Relaxed structures from a DFT study of the reaction As4(g) → As4* (adsorption of a growth species) on clean GaAs(001)-β2(2×4)

They can include metastable forms and reference structures, such as a clean host or a free molecule. Learned potentials proposed many of the starting structures, and made any amorphous part.

A slab (As56Ga44H24), relaxed in r2SCAN+rVV10 with the first 56 atoms held:
124
Lattice="15.9741 0 0 0 15.9741 0 0 0 27.5" pbc="T T F"
H 0.833 0 6
H 3.16 0 6
H 7.154 0 6
H 8.82 0 6
H 11.147 0 6
H 15.141 0 6
H 3.16 3.994 6
H 4.827 3.994 6
H 7.154 3.994 6
H 11.147 3.994 6
H 12.814 3.994 6
H 15.141 3.994 6
H 0.833 7.987 6
H 3.16 7.987 6
H 7.154 7.987 6
H 8.82 7.987 6
H 11.147 7.987 6
H 15.141 7.987 6
H 3.16 11.981 6
H 4.827 11.981 6
H 7.154 11.981 6
H 11.147 11.981 6
H 12.814 11.981 6
H 15.141 11.981 6
As 1.997 0 6.994
As 5.99 0 6.994
As 9.984 0 6.994
As 13.977 0 6.994
As 1.997 3.994 6.994
As 5.99 3.994 6.994
As 9.984 3.994 6.994
As 13.977 3.994 6.994
As 1.997 7.987 6.994
As 5.99 7.987 6.994
As 9.984 7.987 6.994
As 13.977 7.987 6.994
As 1.997 11.981 6.994
As 5.99 11.981 6.994
As 9.984 11.981 6.994
As 13.977 11.981 6.994
Ga 1.997 1.997 8.406
Ga 5.99 1.997 8.406
Ga 9.984 1.997 8.406
Ga 13.977 1.997 8.406
Ga 1.997 5.99 8.406
Ga 5.99 5.99 8.406
Ga 9.984 5.99 8.406
Ga 13.977 5.99 8.406
Ga 1.997 9.984 8.406
Ga 5.99 9.984 8.406
Ga 9.984 9.984 8.406
Ga 13.977 9.984 8.406
Ga 1.997 13.977 8.406
Ga 5.99 13.977 8.406
Ga 9.984 13.977 8.406
Ga 13.977 13.977 8.406
As 4.014 2.007 9.808
As 11.971 1.962 9.762
As 0.047 2.075 9.759
As 8.005 2.077 9.804
As 8.005 5.909 9.806
As 4.015 5.979 9.81
As 11.971 9.949 9.762
As 4.014 9.994 9.808
As 0.047 10.062 9.759
As 8.005 10.064 9.804
As 8.005 13.896 9.807
As 4.015 13.966 9.81
As 12.046 5.991 9.906
As 15.956 5.951 9.897
As 15.956 13.939 9.897
As 12.046 13.978 9.907
Ga 8.055 0 11.075
Ga 8.055 7.987 11.075
Ga 4.077 0 11.157
Ga 12.328 0.073 11.235
Ga 15.787 0.103 11.162
Ga 4.077 7.987 11.157
Ga 12.328 8.06 11.235
Ga 15.787 8.09 11.162
Ga 12.204 3.889 11.272
Ga 15.917 3.92 11.348
Ga 4.1 3.992 11.287
Ga 8.051 3.992 11.349
Ga 12.204 11.876 11.272
Ga 15.916 11.908 11.348
Ga 4.1 11.979 11.287
Ga 8.051 11.979 11.349
As 10.145 0.006 12.428
As 10.145 7.993 12.428
As 1.951 0.012 12.451
As 1.951 7.999 12.451
As 6.087 7.985 12.466
As 6.086 15.972 12.466
As 14.078 0.732 12.817
As 14.037 3.27 12.813
As 2.092 3.99 12.762
As 6.062 3.99 12.842
As 10.082 3.984 12.775
As 14.078 8.719 12.817
As 14.037 11.257 12.813
As 2.092 11.977 12.762
As 6.062 11.977 12.842
As 10.082 11.971 12.775
Ga 9.461 1.849 13.823
Ga 2.682 1.852 13.822
Ga 2.671 6.141 13.804
Ga 9.469 6.133 13.805
Ga 2.682 9.839 13.822
Ga 9.46 9.836 13.823
Ga 2.67 14.128 13.805
Ga 9.469 14.121 13.805
Ga 6.077 1.791 14.104
Ga 6.076 6.188 14.1
Ga 6.077 9.778 14.104
Ga 6.076 14.175 14.1
As 4.133 1.247 15.612
As 8.02 1.245 15.622
As 4.126 6.727 15.599
As 8.024 6.722 15.611
As 4.133 9.234 15.612
As 8.02 9.231 15.622
As 4.126 14.715 15.6
As 8.024 14.709 15.611

A molecule (As4), relaxed in r2SCAN+rVV10:
4
As4
As -1.211 -0.693 0.504
As 1.211 -0.702 0.492
As 0.008 1.401 0.488
As -0.008 -0.006 -1.484

A slab (As60Ga44H24), relaxed in r2SCAN+rVV10 with the first 56 atoms held:
128
Lattice="15.9741 0 0 0 15.9741 0 0 0 27.5" pbc="T T F"
H 0.833 0 6
H 3.16 0 6
H 7.154 0 6
H 8.82 0 6
H 11.147 0 6
H 15.141 0 6
H 3.16 3.994 6
H 4.827 3.994 6
H 7.154 3.994 6
H 11.147 3.994 6
H 12.814 3.994 6
H 15.141 3.994 6
H 0.833 7.987 6
H 3.16 7.987 6
H 7.154 7.987 6
H 8.82 7.987 6
H 11.147 7.987 6
H 15.141 7.987 6
H 3.16 11.981 6
H 4.827 11.981 6
H 7.154 11.981 6
H 11.147 11.981 6
H 12.814 11.981 6
H 15.141 11.981 6
As 1.997 0 6.994
As 5.99 0 6.994
As 9.984 0 6.994
As 13.977 0 6.994
As 1.997 3.994 6.994
As 5.99 3.994 6.994
As 9.984 3.994 6.994
As 13.977 3.994 6.994
As 1.997 7.987 6.994
As 5.99 7.987 6.994
As 9.984 7.987 6.994
As 13.977 7.987 6.994
As 1.997 11.981 6.994
As 5.99 11.981 6.994
As 9.984 11.981 6.994
As 13.977 11.981 6.994
Ga 1.997 1.997 8.406
Ga 5.99 1.997 8.406
Ga 9.984 1.997 8.406
Ga 13.977 1.997 8.406
Ga 1.997 5.99 8.406
Ga 5.99 5.99 8.406
Ga 9.984 5.99 8.406
Ga 13.977 5.99 8.406
Ga 1.997 9.984 8.406
Ga 5.99 9.984 8.406
Ga 9.984 9.984 8.406
Ga 13.977 9.984 8.406
Ga 1.997 13.977 8.406
Ga 5.99 13.977 8.406
Ga 9.984 13.977 8.406
Ga 13.977 13.977 8.406
As 4.014 2.01 9.81
As 11.973 1.964 9.761
As 0.047 2.076 9.761
As 8.003 2.079 9.803
As 8.002 5.907 9.802
As 4.015 5.981 9.813
As 4.015 9.994 9.81
As 11.971 9.959 9.76
As 0.047 10.066 9.762
As 8.005 10.056 9.806
As 8.005 13.894 9.806
As 4.015 13.967 9.811
As 15.956 5.946 9.897
As 12.048 5.992 9.91
As 15.957 13.939 9.896
As 12.047 13.979 9.902
Ga 8.055 0 11.068
Ga 8.05 7.976 11.078
Ga 4.081 0.002 11.157
Ga 12.326 0.071 11.229
Ga 15.792 0.102 11.162
Ga 4.084 7.988 11.163
Ga 12.283 8.073 11.236
Ga 15.816 8.085 11.153
Ga 12.165 3.884 11.282
Ga 4.11 3.995 11.292
Ga 8.047 3.995 11.347
Ga 12.192 11.884 11.274
Ga 4.107 11.98 11.287
Ga 8.052 11.974 11.345
Ga 15.936 3.919 11.355
Ga 15.929 11.914 11.353
As 10.115 7.965 12.428
As 10.148 15.968 12.419
As 1.954 0.013 12.453
As 6.091 0.002 12.467
As 1.958 7.999 12.462
As 6.09 7.985 12.476
As 10.066 3.985 12.75
As 14.077 0.719 12.815
As 14.032 3.253 12.79
As 2.097 3.992 12.771
As 6.068 4 12.849
As 14.083 8.749 12.778
As 14.036 11.283 12.814
As 2.097 11.979 12.765
As 6.067 11.978 12.845
As 10.083 11.964 12.776
Ga 9.486 1.85 13.8
Ga 2.691 1.851 13.823
Ga 2.683 6.141 13.813
Ga 2.689 9.843 13.828
Ga 9.462 9.824 13.815
Ga 2.679 14.13 13.804
Ga 9.472 14.114 13.801
Ga 9.752 6.116 14.004
Ga 6.09 1.8 14.1
Ga 6.107 6.197 14.12
Ga 6.09 9.78 14.11
Ga 6.085 14.179 14.099
As 12.48 6.792 14.733
As 4.146 1.25 15.61
As 8.043 1.256 15.606
As 4.132 6.729 15.604
As 8.03 6.724 15.621
As 4.14 9.239 15.616
As 8.034 9.231 15.629
As 4.134 14.716 15.599
As 8.035 14.718 15.608
As 13.707 4.97 15.743
As 11.325 5.017 16.163
As 12.687 6.743 17.154

A slab (As60Ga44H24), relaxed in r2SCAN+rVV10 with the first 56 atoms held:
128
Lattice="15.9741 0 0 0 15.9741 0 0 0 27.5" pbc="T T F"
H 0.833 0 6
H 3.16 0 6
H 7.154 0 6
H 8.82 0 6
H 11.147 0 6
H 15.141 0 6
H 3.16 3.994 6
H 4.827 3.994 6
H 7.154 3.994 6
H 11.147 3.994 6
H 12.814 3.994 6
H 15.141 3.994 6
H 0.833 7.987 6
H 3.16 7.987 6
H 7.154 7.987 6
H 8.82 7.987 6
H 11.147 7.987 6
H 15.141 7.987 6
H 3.16 11.981 6
H 4.827 11.981 6
H 7.154 11.981 6
H 11.147 11.981 6
H 12.814 11.981 6
H 15.141 11.981 6
As 1.997 0 6.994
As 5.99 0 6.994
As 9.984 0 6.994
As 13.977 0 6.994
As 1.997 3.994 6.994
As 5.99 3.994 6.994
As 9.984 3.994 6.994
As 13.977 3.994 6.994
As 1.997 7.987 6.994
As 5.99 7.987 6.994
As 9.984 7.987 6.994
As 13.977 7.987 6.994
As 1.997 11.981 6.994
As 5.99 11.981 6.994
As 9.984 11.981 6.994
As 13.977 11.981 6.994
Ga 1.997 1.997 8.406
Ga 5.99 1.997 8.406
Ga 9.984 1.997 8.406
Ga 13.977 1.997 8.406
Ga 1.997 5.99 8.406
Ga 5.99 5.99 8.406
Ga 9.984 5.99 8.406
Ga 13.977 5.99 8.406
Ga 1.997 9.984 8.406
Ga 5.99 9.984 8.406
Ga 9.984 9.984 8.406
Ga 13.977 9.984 8.406
Ga 1.997 13.977 8.406
Ga 5.99 13.977 8.406
Ga 9.984 13.977 8.406
Ga 13.977 13.977 8.406
As 4.014 2.008 9.809
As 11.972 1.953 9.759
As 0.047 2.076 9.761
As 8.004 2.08 9.806
As 8.002 5.907 9.803
As 4.014 5.981 9.813
As 4.014 9.993 9.809
As 11.973 9.952 9.761
As 0.047 10.067 9.759
As 8.004 10.056 9.804
As 8.005 13.893 9.807
As 4.016 13.965 9.811
As 12.047 5.992 9.912
As 15.956 5.958 9.898
As 15.959 13.94 9.893
As 12.045 13.976 9.901
Ga 8.055 0 11.069
Ga 8.057 7.977 11.078
Ga 4.082 0 11.155
Ga 12.323 0.064 11.232
Ga 15.796 0.099 11.16
Ga 4.084 7.989 11.162
Ga 12.3 8.07 11.247
Ga 15.796 8.097 11.165
Ga 12.145 3.875 11.271
Ga 15.953 3.929 11.344
Ga 4.105 3.993 11.29
Ga 12.193 11.88 11.271
Ga 15.927 11.915 11.348
Ga 4.108 11.977 11.289
Ga 8.053 11.972 11.347
Ga 8.038 3.997 11.351
As 10.128 7.986 12.416
As 10.145 15.972 12.423
As 1.955 0.011 12.452
As 6.09 -0.002 12.467
As 1.953 8 12.458
As 6.092 7.983 12.472
As 14.08 0.705 12.815
As 14.039 3.242 12.762
As 2.097 3.993 12.773
As 6.059 3.994 12.849
As 10.051 3.994 12.77
As 14.077 8.757 12.8
As 14.037 11.289 12.807
As 2.095 11.976 12.763
As 6.069 11.973 12.847
As 10.083 11.966 12.778
Ga 2.686 1.849 13.824
Ga 9.476 1.85 13.808
Ga 2.679 6.146 13.813
Ga 2.69 9.841 13.825
Ga 9.465 9.825 13.822
Ga 2.676 14.126 13.803
Ga 9.47 14.115 13.801
Ga 9.775 6.172 13.994
Ga 6.085 1.795 14.102
Ga 6.101 6.191 14.11
Ga 6.094 9.772 14.113
Ga 6.082 14.174 14.099
As 12.632 5.394 14.525
As 4.14 1.247 15.611
As 8.033 1.25 15.611
As 4.133 6.729 15.602
As 8.025 6.699 15.613
As 4.14 9.237 15.615
As 8.036 9.21 15.635
As 4.13 14.714 15.598
As 8.031 14.713 15.607
As 13.951 7.007 15.745
As 11.548 7.155 16.036
As 12.713 5.23 16.94

A slab (As60Ga44H24), relaxed in r2SCAN+rVV10 with the first 56 atoms held:
128
Lattice="15.9741 0 0 0 15.9741 0 0 0 27.5" pbc="T T F"
H 0.833 0 6
H 3.16 0 6
H 7.154 0 6
H 8.82 0 6
H 11.147 0 6
H 15.141 0 6
H 3.16 3.994 6
H 4.827 3.994 6
H 7.154 3.994 6
H 11.147 3.994 6
H 12.814 3.994 6
H 15.141 3.994 6
H 0.833 7.987 6
H 3.16 7.987 6
H 7.154 7.987 6
H 8.82 7.987 6
H 11.147 7.987 6
H 15.141 7.987 6
H 3.16 11.981 6
H 4.827 11.981 6
H 7.154 11.981 6
H 11.147 11.981 6
H 12.814 11.981 6
H 15.141 11.981 6
As 1.997 0 6.994
As 5.99 0 6.994
As 9.984 0 6.994
As 13.977 0 6.994
As 1.997 3.994 6.994
As 5.99 3.994 6.994
As 9.984 3.994 6.994
As 13.977 3.994 6.994
As 1.997 7.987 6.994
As 5.99 7.987 6.994
As 9.984 7.987 6.994
As 13.977 7.987 6.994
As 1.997 11.981 6.994
As 5.99 11.981 6.994
As 9.984 11.981 6.994
As 13.977 11.981 6.994
Ga 1.997 1.997 8.406
Ga 5.99 1.997 8.406
Ga 9.984 1.997 8.406
Ga 13.977 1.997 8.406
Ga 1.997 5.99 8.406
Ga 5.99 5.99 8.406
Ga 9.984 5.99 8.406
Ga 13.977 5.99 8.406
Ga 1.997 9.984 8.406
Ga 5.99 9.984 8.406
Ga 9.984 9.984 8.406
Ga 13.977 9.984 8.406
Ga 1.997 13.977 8.406
Ga 5.99 13.977 8.406
Ga 9.984 13.977 8.406
Ga 13.977 13.977 8.406
As 4.014 2.003 9.808
As 11.972 1.967 9.761
As 0.047 2.073 9.759
As 8.005 2.081 9.805
As 8.007 5.924 9.814
As 4.015 5.975 9.809
As 11.972 9.949 9.766
As 4.014 9.991 9.809
As 0.048 10.065 9.757
As 8.003 10.062 9.802
As 8.002 13.895 9.806
As 4.014 13.963 9.811
As 15.956 5.942 9.894
As 12.046 5.993 9.909
As 15.956 13.94 9.896
As 12.047 13.98 9.904
Ga 8.054 0.001 11.069
Ga 8.065 8.001 11.096
Ga 15.802 8.084 11.143
Ga 12.329 0.076 11.229
Ga 15.787 0.103 11.163
Ga 4.083 7.982 11.155
Ga 12.304 8.058 11.247
Ga 4.079 15.97 11.157
Ga 12.198 3.89 11.276
Ga 4.103 3.987 11.286
Ga 8.051 3.999 11.348
Ga 12.174 11.881 11.276
Ga 15.932 11.911 11.347
Ga 4.105 11.976 11.289
Ga 8.043 11.972 11.345
Ga 15.92 3.914 11.353
As 10.147 0.016 12.419
As 1.952 7.991 12.444
As 1.952 0.007 12.452
As 6.085 7.982 12.474
As 10.14 8.026 12.458
As 6.089 15.967 12.467
As 14.077 0.728 12.817
As 14.035 3.266 12.816
As 2.092 3.983 12.76
As 6.063 3.985 12.844
As 10.081 3.993 12.779
As 14.092 8.725 12.792
As 14.036 11.264 12.796
As 2.091 11.973 12.764
As 6.061 11.964 12.847
As 10.065 11.962 12.753
Ga 2.685 1.846 13.822
Ga 9.461 1.854 13.819
Ga 2.667 6.133 13.8
Ga 9.464 6.145 13.807
Ga 2.667 9.83 13.822
Ga 2.676 14.123 13.801
Ga 9.49 14.117 13.778
Ga 9.647 9.855 14.011
Ga 6.082 1.785 14.105
Ga 6.071 6.182 14.104
Ga 6.064 9.766 14.119
Ga 6.084 14.163 14.094
As 12.015 9.136 15.538
As 4.137 1.242 15.611
As 8.028 1.232 15.62
As 4.112 6.721 15.599
As 8.016 6.719 15.618
As 4.103 9.23 15.615
As 7.966 9.227 15.638
As 4.134 14.709 15.596
As 8.045 14.694 15.593
As 11.053 11.325 16.243
As 13.428 10.893 16.376
As 11.828 9.756 17.891

A slab (As60Ga44H24), relaxed in r2SCAN+rVV10 with the first 56 atoms held:
128
Lattice="15.9741 0 0 0 15.9741 0 0 0 27.5" pbc="T T F"
H 0.833 0 6
H 3.16 0 6
H 7.154 0 6
H 8.82 0 6
H 11.147 0 6
H 15.141 0 6
H 3.16 3.994 6
H 4.827 3.994 6
H 7.154 3.994 6
H 11.147 3.994 6
H 12.814 3.994 6
H 15.141 3.994 6
H 0.833 7.987 6
H 3.16 7.987 6
H 7.154 7.987 6
H 8.82 7.987 6
H 11.147 7.987 6
H 15.141 7.987 6
H 3.16 11.981 6
H 4.827 11.981 6
H 7.154 11.981 6
H 11.147 11.981 6
H 12.814 11.981 6
H 15.141 11.981 6
As 1.997 0 6.994
As 5.99 0 6.994
As 9.984 0 6.994
As 13.977 0 6.994
As 1.997 3.994 6.994
As 5.99 3.994 6.994
As 9.984 3.994 6.994
As 13.977 3.994 6.994
As 1.997 7.987 6.994
As 5.99 7.987 6.994
As 9.984 7.987 6.994
As 13.977 7.987 6.994
As 1.997 11.981 6.994
As 5.99 11.981 6.994
As 9.984 11.981 6.994
As 13.977 11.981 6.994
Ga 1.997 1.997 8.406
Ga 5.99 1.997 8.406
Ga 9.984 1.997 8.406
Ga 13.977 1.997 8.406
Ga 1.997 5.99 8.406
Ga 5.99 5.99 8.406
Ga 9.984 5.99 8.406
Ga 13.977 5.99 8.406
Ga 1.997 9.984 8.406
Ga 5.99 9.984 8.406
Ga 9.984 9.984 8.406
Ga 13.977 9.984 8.406
Ga 1.997 13.977 8.406
Ga 5.99 13.977 8.406
Ga 9.984 13.977 8.406
Ga 13.977 13.977 8.406
As 4.014 2.008 9.81
As 11.972 1.964 9.762
As 0.047 2.076 9.76
As 8.004 2.075 9.803
As 8.003 5.907 9.805
As 4.015 5.979 9.813
As 4.015 9.99 9.811
As 11.972 9.954 9.761
As 0.048 10.064 9.76
As 8.004 10.063 9.803
As 8.005 13.895 9.807
As 4.016 13.965 9.811
As 12.049 5.993 9.912
As 15.954 5.952 9.903
As 15.961 13.939 9.889
As 12.042 13.98 9.896
Ga 8.055 -0.001 11.075
Ga 8.05 7.985 11.072
Ga 4.079 0 11.157
Ga 12.327 0.067 11.226
Ga 15.792 0.097 11.154
Ga 4.077 7.984 11.165
Ga 12.325 8.068 11.238
Ga 15.786 8.094 11.166
Ga 12.194 3.885 11.281
Ga 4.101 3.993 11.292
Ga 8.047 3.99 11.347
Ga 12.197 11.887 11.264
Ga 15.928 11.917 11.342
Ga 4.104 11.976 11.288
Ga 8.051 11.977 11.349
Ga 15.92 3.917 11.356
As 10.147 0.002 12.425
As 10.138 7.995 12.412
As 1.952 0.01 12.45
As 1.947 7.996 12.459
As 6.09 7.981 12.474
As 6.088 15.971 12.469
As 14.08 0.698 12.806
As 14.035 3.231 12.81
As 2.09 3.989 12.77
As 6.064 3.99 12.848
As 10.076 3.976 12.764
As 14.076 8.771 12.811
As 14.037 11.303 12.799
As 2.093 11.974 12.763
As 6.066 11.974 12.846
As 10.085 11.97 12.773
Ga 2.681 1.848 13.824
Ga 9.468 1.845 13.82
Ga 2.658 6.139 13.821
Ga 9.561 6.134 13.842
Ga 2.684 9.836 13.825
Ga 9.469 9.833 13.819
Ga 2.673 14.125 13.801
Ga 9.47 14.118 13.803
Ga 6.081 1.791 14.106
Ga 6.097 6.186 14.112
Ga 6.088 9.775 14.111
Ga 6.078 14.173 14.102
As 14.945 5.969 14.866
As 12.536 6.138 14.852
As 4.134 1.245 15.613
As 8.026 1.245 15.621
As 4.134 6.726 15.605
As 8.053 6.716 15.618
As 4.138 9.234 15.615
As 8.038 9.227 15.626
As 4.126 14.711 15.599
As 8.029 14.708 15.61
As 13.641 4.852 16.587
As 13.804 7.294 16.559

A slab (As60Ga44H24), relaxed in r2SCAN+rVV10 with the first 56 atoms held:
128
Lattice="15.9741 0 0 0 15.9741 0 0 0 27.5" pbc="T T F"
H 0.833 0 6
H 3.16 0 6
H 7.154 0 6
H 8.82 0 6
H 11.147 0 6
H 15.141 0 6
H 3.16 3.994 6
H 4.827 3.994 6
H 7.154 3.994 6
H 11.147 3.994 6
H 12.814 3.994 6
H 15.141 3.994 6
H 0.833 7.987 6
H 3.16 7.987 6
H 7.154 7.987 6
H 8.82 7.987 6
H 11.147 7.987 6
H 15.141 7.987 6
H 3.16 11.981 6
H 4.827 11.981 6
H 7.154 11.981 6
H 11.147 11.981 6
H 12.814 11.981 6
H 15.141 11.981 6
As 1.997 0 6.994
As 5.99 0 6.994
As 9.984 0 6.994
As 13.977 0 6.994
As 1.997 3.994 6.994
As 5.99 3.994 6.994
As 9.984 3.994 6.994
As 13.977 3.994 6.994
As 1.997 7.987 6.994
As 5.99 7.987 6.994
As 9.984 7.987 6.994
As 13.977 7.987 6.994
As 1.997 11.981 6.994
As 5.99 11.981 6.994
As 9.984 11.981 6.994
As 13.977 11.981 6.994
Ga 1.997 1.997 8.406
Ga 5.99 1.997 8.406
Ga 9.984 1.997 8.406
Ga 13.977 1.997 8.406
Ga 1.997 5.99 8.406
Ga 5.99 5.99 8.406
Ga 9.984 5.99 8.406
Ga 13.977 5.99 8.406
Ga 1.997 9.984 8.406
Ga 5.99 9.984 8.406
Ga 9.984 9.984 8.406
Ga 13.977 9.984 8.406
Ga 1.997 13.977 8.406
Ga 5.99 13.977 8.406
Ga 9.984 13.977 8.406
Ga 13.977 13.977 8.406
As 4.015 2.006 9.809
As 11.972 1.964 9.762
As 0.047 2.075 9.76
As 8.005 2.079 9.805
As 8.004 5.914 9.806
As 4.015 5.978 9.81
As 11.972 9.95 9.766
As 4.014 9.992 9.809
As 0.047 10.063 9.761
As 8.002 10.068 9.798
As 8.004 13.895 9.806
As 4.015 13.966 9.81
As 15.956 5.949 9.897
As 12.047 5.991 9.906
As 15.956 13.939 9.898
As 12.048 13.978 9.906
Ga 8.055 0 11.071
Ga 8.05 7.997 11.07
Ga 4.079 -0.001 11.157
Ga 12.33 0.074 11.231
Ga 15.787 0.104 11.162
Ga 4.081 7.985 11.158
Ga 12.314 8.056 11.24
Ga 15.79 8.088 11.158
Ga 12.2 3.89 11.274
Ga 4.105 3.991 11.288
Ga 8.053 3.996 11.349
Ga 12.186 11.878 11.28
Ga 4.104 11.978 11.287
Ga 8.046 11.975 11.346
Ga 15.922 3.919 11.352
Ga 15.924 11.909 11.352
As 10.147 0.008 12.422
As 10.127 8.003 12.409
As 1.952 0.01 12.452
As 1.951 7.996 12.45
As 6.088 7.986 12.469
As 6.09 15.971 12.467
As 14.078 0.733 12.817
As 14.037 3.271 12.814
As 2.094 3.987 12.763
As 6.067 3.99 12.846
As 10.085 3.989 12.78
As 14.079 8.723 12.812
As 14.034 11.26 12.814
As 2.094 11.975 12.763
As 6.064 11.971 12.844
As 10.071 11.962 12.757
Ga 2.686 1.849 13.822
Ga 9.463 1.849 13.819
Ga 2.675 6.138 13.801
Ga 9.465 6.145 13.796
Ga 2.691 9.835 13.816
Ga 2.678 14.125 13.801
Ga 9.485 14.114 13.791
Ga 9.642 9.823 13.945
Ga 6.083 1.789 14.106
Ga 6.083 6.189 14.104
Ga 6.09 9.774 14.112
Ga 6.085 14.169 14.096
As 4.138 1.245 15.611
As 8.029 1.236 15.621
As 4.126 6.726 15.598
As 8.032 6.732 15.617
As 4.13 9.234 15.61
As 8.01 9.243 15.629
As 4.134 14.711 15.596
As 8.04 14.699 15.601
As 11.752 8.385 15.733
As 11.794 10.85 15.845
As 13.566 9.531 16.829
As 11.317 9.522 17.825

A slab (As60Ga44H24), relaxed in r2SCAN+rVV10 with the first 56 atoms held:
128
Lattice="15.9741 0 0 0 15.9741 0 0 0 27.5" pbc="T T F"
H 0.833 0 6
H 3.16 0 6
H 7.154 0 6
H 8.82 0 6
H 11.147 0 6
H 15.141 0 6
H 3.16 3.994 6
H 4.827 3.994 6
H 7.154 3.994 6
H 11.147 3.994 6
H 12.814 3.994 6
H 15.141 3.994 6
H 0.833 7.987 6
H 3.16 7.987 6
H 7.154 7.987 6
H 8.82 7.987 6
H 11.147 7.987 6
H 15.141 7.987 6
H 3.16 11.981 6
H 4.827 11.981 6
H 7.154 11.981 6
H 11.147 11.981 6
H 12.814 11.981 6
H 15.141 11.981 6
As 1.997 0 6.994
As 5.99 0 6.994
As 9.984 0 6.994
As 13.977 0 6.994
As 1.997 3.994 6.994
As 5.99 3.994 6.994
As 9.984 3.994 6.994
As 13.977 3.994 6.994
As 1.997 7.987 6.994
As 5.99 7.987 6.994
As 9.984 7.987 6.994
As 13.977 7.987 6.994
As 1.997 11.981 6.994
As 5.99 11.981 6.994
As 9.984 11.981 6.994
As 13.977 11.981 6.994
Ga 1.997 1.997 8.406
Ga 5.99 1.997 8.406
Ga 9.984 1.997 8.406
Ga 13.977 1.997 8.406
Ga 1.997 5.99 8.406
Ga 5.99 5.99 8.406
Ga 9.984 5.99 8.406
Ga 13.977 5.99 8.406
Ga 1.997 9.984 8.406
Ga 5.99 9.984 8.406
Ga 9.984 9.984 8.406
Ga 13.977 9.984 8.406
Ga 1.997 13.977 8.406
Ga 5.99 13.977 8.406
Ga 9.984 13.977 8.406
Ga 13.977 13.977 8.406
As 4.015 2.003 9.806
As 11.972 1.962 9.761
As 0.046 2.073 9.757
As 8.005 2.073 9.803
As 8.005 5.913 9.805
As 4.015 5.983 9.808
As 4.015 9.996 9.811
As 11.971 9.951 9.763
As 0.048 10.064 9.76
As 8.004 10.066 9.807
As 8.004 13.894 9.809
As 4.015 13.964 9.813
As 12.047 5.993 9.905
As 15.955 5.953 9.894
As 15.956 13.937 9.898
As 12.046 13.978 9.907
Ga 8.053 7.989 11.078
Ga 8.053 15.972 11.078
Ga 12.33 0.074 11.234
Ga 15.786 0.103 11.161
Ga 4.079 7.989 11.159
Ga 12.33 8.062 11.234
Ga 15.787 8.092 11.161
Ga 4.079 15.972 11.16
Ga 12.203 3.889 11.268
Ga 15.916 3.921 11.34
Ga 4.101 3.992 11.276
Ga 8.053 3.992 11.339
Ga 12.201 11.876 11.277
Ga 4.103 11.979 11.297
Ga 15.922 11.907 11.354
Ga 8.046 11.979 11.358
As 10.146 0.003 12.428
As 1.95 8.001 12.45
As 10.146 7.995 12.428
As 1.949 0.008 12.45
As 6.087 7.989 12.473
As 6.086 15.968 12.474
As 2.083 3.989 12.739
As 14.079 0.737 12.816
As 14.037 3.274 12.809
As 6.064 3.989 12.825
As 10.087 3.984 12.761
As 14.079 8.72 12.817
As 14.037 11.257 12.816
As 2.093 11.976 12.776
As 10.08 11.971 12.785
As 6.061 11.977 12.862
Ga 2.674 1.861 13.806
Ga 9.464 1.855 13.811
Ga 2.664 6.129 13.786
Ga 9.472 6.126 13.794
Ga 2.685 9.833 13.831
Ga 9.456 9.833 13.829
Ga 2.675 14.132 13.812
Ga 9.464 14.123 13.811
Ga 6.078 1.803 14.095
Ga 6.077 6.175 14.09
Ga 6.076 9.773 14.125
Ga 6.075 14.179 14.122
As 4.128 1.292 15.597
As 8.021 1.276 15.613
As 4.121 6.682 15.583
As 8.026 6.692 15.601
As 4.13 9.19 15.619
As 8.022 9.202 15.632
As 8.028 14.739 15.621
As 4.121 14.759 15.607
As 6.421 11.978 17.292
As 4.031 11.969 17.731
As 5.54 10.762 19.193
As 5.53 13.209 19.177
